Relaxed structures from a DFT study of Ti(CH2) adsorbed on Al-terminated Al3Ti(110)

They can include metastable forms and reference structures, such as a clean host or a free molecule. Learned potentials proposed many of the starting structures, and made any amorphous part.

A slab (Al66CH2Ti19, net moment 0.9 μB), relaxed in rev-vdW-DF2 with the first 48 atoms held:
88
Lattice="10.842 0 0 -2.7105 12.9145 0 0 0 25" pbc="T T F"
Al 1.355 2.152 6
Al 4.066 2.152 6
Al 6.776 2.152 6
Al 9.487 2.152 6
Al -1.355 6.457 6
Al 1.355 6.457 6
Al 4.066 6.457 6
Al 6.776 6.457 6
Al -1.355 10.762 6
Al 1.355 10.762 6
Al 4.066 10.762 6
Al 6.776 10.762 6
Al 0 0 7.355
Ti 2.711 0 7.355
Al 5.421 0 7.355
Ti 8.132 0 7.355
Ti 0 4.305 7.355
Al 2.71 4.305 7.355
Ti 5.421 4.305 7.355
Al 8.132 4.305 7.355
Al 0 8.61 7.355
Ti 2.711 8.61 7.355
Al 5.421 8.61 7.355
Ti 8.131 8.61 7.355
Al 1.355 2.152 8.71
Al 4.066 2.152 8.71
Al 6.776 2.152 8.71
Al 9.487 2.152 8.71
Al -1.355 6.457 8.71
Al 1.355 6.457 8.71
Al 4.066 6.457 8.71
Al 6.776 6.457 8.71
Al -1.355 10.762 8.71
Al 1.355 10.762 8.71
Al 4.066 10.762 8.71
Al 6.776 10.762 8.71
Ti 0 0 10.066
Al 2.711 0 10.066
Ti 5.421 0 10.066
Al 8.132 0 10.066
Al 0 4.305 10.066
Ti 2.71 4.305 10.066
Al 5.421 4.305 10.066
Ti 8.132 4.305 10.066
Ti 0 8.61 10.066
Al 2.711 8.61 10.066
Ti 5.421 8.61 10.066
Al 8.131 8.61 10.066
Al 1.353 2.15 11.406
Al 4.067 2.127 11.418
Al 6.774 2.127 11.417
Al 9.488 2.149 11.406
Al -1.351 6.456 11.409
Al 1.35 6.456 11.408
Al 4.065 6.487 11.422
Al 6.776 6.487 11.421
Al -1.356 10.761 11.406
Al 1.355 10.763 11.407
Al 4.066 10.764 11.405
Al 6.776 10.761 11.403
Ti 5.421 4.295 12.631
Ti 2.703 0.004 12.772
Ti 8.137 0.004 12.773
Ti 0 4.313 12.791
Ti 2.708 8.626 12.783
Ti 8.133 8.614 12.78
Al 5.42 0.004 12.899
Al 5.421 8.631 12.944
Al 2.729 4.311 13.02
Al 8.114 4.313 13.015
Al -0.001 8.631 12.962
Al 8.13 12.907 12.951
Al 1.323 2.146 14.056
Al 9.516 2.146 14.056
Al -1.348 6.473 14.064
Al 1.349 6.473 14.063
Al 4.057 6.543 14.146
Al 6.782 6.54 14.146
Al -1.355 10.775 14.06
Al 1.353 10.782 14.063
Al 4.068 10.774 14.062
Al 6.774 10.767 14.058
Al 3.993 2.068 14.163
Al 6.844 2.071 14.161
Ti 5.415 4.232 15.018
C 5.42 2.245 15.705
H 5.422 1.225 16.117
H 5.419 2.911 16.616

A slab (Al66CH2Ti19), relaxed in rev-vdW-DF2 with the first 48 atoms held:
88
Lattice="10.842 0 0 -2.7105 12.9145 0 0 0 25" pbc="T T F"
Al 1.355 2.152 6
Al 4.066 2.152 6
Al 6.776 2.152 6
Al 9.487 2.152 6
Al -1.355 6.457 6
Al 1.355 6.457 6
Al 4.066 6.457 6
Al 6.776 6.457 6
Al -1.355 10.762 6
Al 1.355 10.762 6
Al 4.066 10.762 6
Al 6.776 10.762 6
Al 0 0 7.355
Ti 2.711 0 7.355
Al 5.421 0 7.355
Ti 8.132 0 7.355
Ti 0 4.305 7.355
Al 2.71 4.305 7.355
Ti 5.421 4.305 7.355
Al 8.132 4.305 7.355
Al 0 8.61 7.355
Ti 2.711 8.61 7.355
Al 5.421 8.61 7.355
Ti 8.131 8.61 7.355
Al 1.355 2.152 8.71
Al 4.066 2.152 8.71
Al 6.776 2.152 8.71
Al 9.487 2.152 8.71
Al -1.355 6.457 8.71
Al 1.355 6.457 8.71
Al 4.066 6.457 8.71
Al 6.776 6.457 8.71
Al -1.355 10.762 8.71
Al 1.355 10.762 8.71
Al 4.066 10.762 8.71
Al 6.776 10.762 8.71
Ti 0 0 10.066
Al 2.711 0 10.066
Ti 5.421 0 10.066
Al 8.132 0 10.066
Al 0 4.305 10.066
Ti 2.71 4.305 10.066
Al 5.421 4.305 10.066
Ti 8.132 4.305 10.066
Ti 0 8.61 10.066
Al 2.711 8.61 10.066
Ti 5.421 8.61 10.066
Al 8.131 8.61 10.066
Al 1.355 2.131 11.417
Al 4.068 2.133 11.415
Al 6.778 2.158 11.406
Al 9.485 2.158 11.409
Al -1.354 6.453 11.402
Al 1.349 6.484 11.422
Al 4.072 6.485 11.423
Al 6.778 6.452 11.403
Al -1.354 10.761 11.405
Al 1.354 10.764 11.4
Al 4.067 10.763 11.405
Al 6.775 10.758 11.409
Al 2.713 4.312 12.658
Ti 0.001 12.891 12.739
Ti 0.034 4.309 12.848
Ti 5.392 4.306 12.847
Ti 2.711 8.636 12.762
Ti 8.132 8.608 12.782
Ti 5.422 12.912 12.776
Al 8.133 4.31 12.967
Al 0.007 8.609 12.963
Al 5.415 8.609 12.962
Al -2.705 12.902 12.978
Al 2.709 12.9 12.976
Al -1.359 6.478 14.044
Al 6.781 6.477 14.044
Al 1.308 2.144 14.129
Al 4.114 2.147 14.126
Al 6.799 2.147 14.051
Al 9.469 2.147 14.053
Al 1.384 6.447 14.1
Al 4.042 6.446 14.101
Al -1.356 10.763 14.058
Al 1.352 10.762 14.054
Al 4.074 10.758 14.059
Al 6.777 10.759 14.064
Ti 2.708 4.234 15.177
C 2.713 2.28 15.729
H 2.719 1.242 16.089
H 2.711 2.914 16.682

A slab (Al66CH2Ti19, net moment 0.9 μB), relaxed in rev-vdW-DF2 with the first 48 atoms held:
88
Lattice="10.842 0 0 -2.7105 12.9145 0 0 0 25" pbc="T T F"
Al 1.355 2.152 6
Al 4.066 2.152 6
Al 6.776 2.152 6
Al 9.487 2.152 6
Al -1.355 6.457 6
Al 1.355 6.457 6
Al 4.066 6.457 6
Al 6.776 6.457 6
Al -1.355 10.762 6
Al 1.355 10.762 6
Al 4.066 10.762 6
Al 6.776 10.762 6
Al 0 0 7.355
Ti 2.711 0 7.355
Al 5.421 0 7.355
Ti 8.132 0 7.355
Ti 0 4.305 7.355
Al 2.71 4.305 7.355
Ti 5.421 4.305 7.355
Al 8.132 4.305 7.355
Al 0 8.61 7.355
Ti 2.711 8.61 7.355
Al 5.421 8.61 7.355
Ti 8.131 8.61 7.355
Al 1.355 2.152 8.71
Al 4.066 2.152 8.71
Al 6.776 2.152 8.71
Al 9.487 2.152 8.71
Al -1.355 6.457 8.71
Al 1.355 6.457 8.71
Al 4.066 6.457 8.71
Al 6.776 6.457 8.71
Al -1.355 10.762 8.71
Al 1.355 10.762 8.71
Al 4.066 10.762 8.71
Al 6.776 10.762 8.71
Ti 0 0 10.066
Al 2.711 0 10.066
Ti 5.421 0 10.066
Al 8.132 0 10.066
Al 0 4.305 10.066
Ti 2.71 4.305 10.066
Al 5.421 4.305 10.066
Ti 8.132 4.305 10.066
Ti 0 8.61 10.066
Al 2.711 8.61 10.066
Ti 5.421 8.61 10.066
Al 8.131 8.61 10.066
Al 9.488 2.147 11.409
Al 1.356 2.155 11.404
Al 4.067 2.154 11.408
Al 6.776 2.151 11.409
Al 1.348 6.444 11.398
Al 6.779 6.452 11.375
Al 9.48 6.457 11.399
Al -1.363 10.758 11.404
Al 1.351 10.781 11.418
Al 4.059 10.775 11.421
Al 6.773 10.762 11.404
Al 4.064 6.449 11.451
Ti 2.694 8.597 12.693
Ti 2.701 0.007 12.778
Ti -0.005 4.299 12.771
Ti 5.423 4.321 12.791
Ti 8.122 8.606 12.783
Ti 5.411 12.897 12.796
Al 5.409 8.58 12.918
Al 10.834 0.005 12.966
Al 2.716 4.329 12.983
Al 8.13 4.275 12.955
Al -0.009 8.62 12.957
Al 2.702 12.913 12.961
Al 6.809 6.435 14.008
Al 6.763 2.144 14.066
Al 9.478 2.147 14.067
Al 1.35 2.158 14.056
Al 4.065 2.16 14.062
Al 1.301 6.393 14.063
Al 9.472 6.453 14.051
Al -1.373 10.758 14.063
Al 1.32 10.835 14.11
Al 4.041 10.751 14.124
Al 6.765 10.751 14.056
Al 4.093 6.449 14.283
Ti 2.623 8.505 15.255
C 4.122 7.537 16.083
H 5.159 7.543 16.441
H 3.441 7.144 16.887

A slab (Al66CH2Ti19), relaxed in rev-vdW-DF2 with the first 48 atoms held:
88
Lattice="10.842 0 0 -2.7105 12.9145 0 0 0 25" pbc="T T F"
Al 1.355 2.152 6
Al 4.066 2.152 6
Al 6.776 2.152 6
Al 9.487 2.152 6
Al -1.355 6.457 6
Al 1.355 6.457 6
Al 4.066 6.457 6
Al 6.776 6.457 6
Al -1.355 10.762 6
Al 1.355 10.762 6
Al 4.066 10.762 6
Al 6.776 10.762 6
Al 0 0 7.355
Ti 2.711 0 7.355
Al 5.421 0 7.355
Ti 8.132 0 7.355
Ti 0 4.305 7.355
Al 2.71 4.305 7.355
Ti 5.421 4.305 7.355
Al 8.132 4.305 7.355
Al 0 8.61 7.355
Ti 2.711 8.61 7.355
Al 5.421 8.61 7.355
Ti 8.131 8.61 7.355
Al 1.355 2.152 8.71
Al 4.066 2.152 8.71
Al 6.776 2.152 8.71
Al 9.487 2.152 8.71
Al -1.355 6.457 8.71
Al 1.355 6.457 8.71
Al 4.066 6.457 8.71
Al 6.776 6.457 8.71
Al -1.355 10.762 8.71
Al 1.355 10.762 8.71
Al 4.066 10.762 8.71
Al 6.776 10.762 8.71
Ti 0 0 10.066
Al 2.711 0 10.066
Ti 5.421 0 10.066
Al 8.132 0 10.066
Al 0 4.305 10.066
Ti 2.71 4.305 10.066
Al 5.421 4.305 10.066
Ti 8.132 4.305 10.066
Ti 0 8.61 10.066
Al 2.711 8.61 10.066
Ti 5.421 8.61 10.066
Al 8.131 8.61 10.066
Al 1.337 2.148 11.403
Al 9.471 2.139 11.438
Al 4.051 2.175 11.442
Al 6.785 2.177 11.4
Al -1.346 6.463 11.413
Al 1.359 6.452 11.405
Al 4.066 6.462 11.394
Al 6.782 6.461 11.402
Al 1.352 10.745 11.435
Al 4.075 10.742 11.415
Al -1.359 10.772 11.406
Al 6.774 10.754 11.394
Al 5.416 0.016 12.676
Ti 5.409 4.353 12.737
Ti -0.009 4.291 12.8
Ti 2.716 8.586 12.758
Ti 8.151 8.608 12.785
Ti 0.016 12.912 12.822
Al 8.133 4.344 12.916
Al 5.429 8.591 12.947
Ti 5.385 12.903 12.876
Al 8.133 12.896 12.942
Al 2.71 4.292 12.977
Al 0.023 8.613 12.981
Al 1.341 2.143 14.05
Al 4.063 6.454 14.048
Al 6.823 10.696 14.037
Al 9.476 2.162 14.084
Al 6.63 2.388 14.062
Al -1.355 6.456 14.07
Al 1.346 6.455 14.057
Al 6.782 6.465 14.061
Al -1.315 10.745 14.056
Al 4.052 10.677 14.108
Al 1.424 10.835 14.121
Al 4.07 2.072 14.15
H 8.044 0.065 15.02
C 7.863 1.201 15.133
Ti 5.914 0.1 15.181
H 8.213 1.412 16.163

A slab (Al66CH2Ti19), relaxed in rev-vdW-DF2 with the first 48 atoms held:
88
Lattice="10.842 0 0 -2.7105 12.9145 0 0 0 25" pbc="T T F"
Al 1.355 2.152 6
Al 4.066 2.152 6
Al 6.776 2.152 6
Al 9.487 2.152 6
Al -1.355 6.457 6
Al 1.355 6.457 6
Al 4.066 6.457 6
Al 6.776 6.457 6
Al -1.355 10.762 6
Al 1.355 10.762 6
Al 4.066 10.762 6
Al 6.776 10.762 6
Al 0 0 7.355
Ti 2.711 0 7.355
Al 5.421 0 7.355
Ti 8.132 0 7.355
Ti 0 4.305 7.355
Al 2.71 4.305 7.355
Ti 5.421 4.305 7.355
Al 8.132 4.305 7.355
Al 0 8.61 7.355
Ti 2.711 8.61 7.355
Al 5.421 8.61 7.355
Ti 8.131 8.61 7.355
Al 1.355 2.152 8.71
Al 4.066 2.152 8.71
Al 6.776 2.152 8.71
Al 9.487 2.152 8.71
Al -1.355 6.457 8.71
Al 1.355 6.457 8.71
Al 4.066 6.457 8.71
Al 6.776 6.457 8.71
Al -1.355 10.762 8.71
Al 1.355 10.762 8.71
Al 4.066 10.762 8.71
Al 6.776 10.762 8.71
Ti 0 0 10.066
Al 2.711 0 10.066
Ti 5.421 0 10.066
Al 8.132 0 10.066
Al 0 4.305 10.066
Ti 2.71 4.305 10.066
Al 5.421 4.305 10.066
Ti 8.132 4.305 10.066
Ti 0 8.61 10.066
Al 2.711 8.61 10.066
Ti 5.421 8.61 10.066
Al 8.131 8.61 10.066
Al 1.345 2.126 11.398
Al 6.786 2.158 11.381
Al 9.487 2.15 11.398
Al -1.35 6.457 11.404
Al 1.353 6.478 11.413
Al 4.075 6.475 11.446
Al 6.785 6.457 11.4
Al -1.36 10.758 11.405
Al 1.351 10.763 11.402
Al 4.062 10.767 11.405
Al 6.771 10.755 11.412
Al 4.075 2.135 11.458
Al 2.719 4.284 12.706
Ti 0.028 4.31 12.818
Ti 5.428 4.306 12.783
Ti 2.708 8.631 12.764
Ti 8.13 8.604 12.784
Ti -0.006 12.894 12.765
Ti 5.421 12.912 12.776
Al 5.411 0.009 13.007
Al 8.144 4.313 12.956
Al 0.003 8.61 12.957
Al 5.409 8.594 12.985
Al 8.133 12.896 12.954
Al 1.369 2.104 14.049
Al 6.796 2.14 14.005
Al 9.488 2.136 14.039
Al 6.771 6.466 14.045
Al -1.357 6.468 14.054
Al 1.386 6.473 14.081
Al -1.36 10.763 14.06
Al 1.354 10.76 14.06
Al 4.074 10.755 14.059
Al 6.777 10.755 14.068
Al 4.037 6.379 14.157
Al 4.066 2.2 14.283
Ti 2.575 4.216 15.295
C 4.137 3.379 16.062
H 5.146 3.292 16.472
H 3.371 3.12 16.87
